Relaxed structures from a DFT study of gaseous Zr(SH)3; name: tris(sulfanyl)zirconium

They can include metastable forms and fragments. An ion may have rearranged or come apart. Learned potentials proposed many of the starting structures.

The neutral form of Zr(SH)3 (3 H, 3 S and 1 Zr atoms, doublet), relaxed in ωB97X-D3(BJ):
7
pbc="F F F"
Zr -0.047 0.126 0.17
S -1.688 1.558 -0.84
H -2.372 0.383 -0.782
S 0.177 0.011 2.578
H 1.151 -0.901 2.395
S 1.641 -0.912 -1.227
H 1.138 -0.266 -2.295

The cation of Zr(SH)3 (3 H, 3 S and 1 Zr atoms, charge +1, singlet), relaxed in ωB97X-D3(BJ):
7
pbc="F F F"
Zr -0.232 -0.531 -0.172
S -1.721 1.111 -0.941
H -2.364 1.132 0.246
S -0.103 -0.612 2.169
H 1.182 -1.023 2.117
S 1.875 -0.389 -1.193
H 1.362 0.311 -2.226

The anion of Zr(SH)3 (3 H, 3 S and 1 Zr atoms, charge -1, singlet), relaxed in ωB97X-D3(BJ):
7
pbc="F F F"
Zr -0.424 0.124 -0.094
S -1.176 1.813 -1.347
H -1.774 -1.196 -0.003
S -0.017 0.84 2.252
H 0.433 -0.396 2.535
S 1.561 -0.978 -1.129
H 1.397 -0.208 -2.215
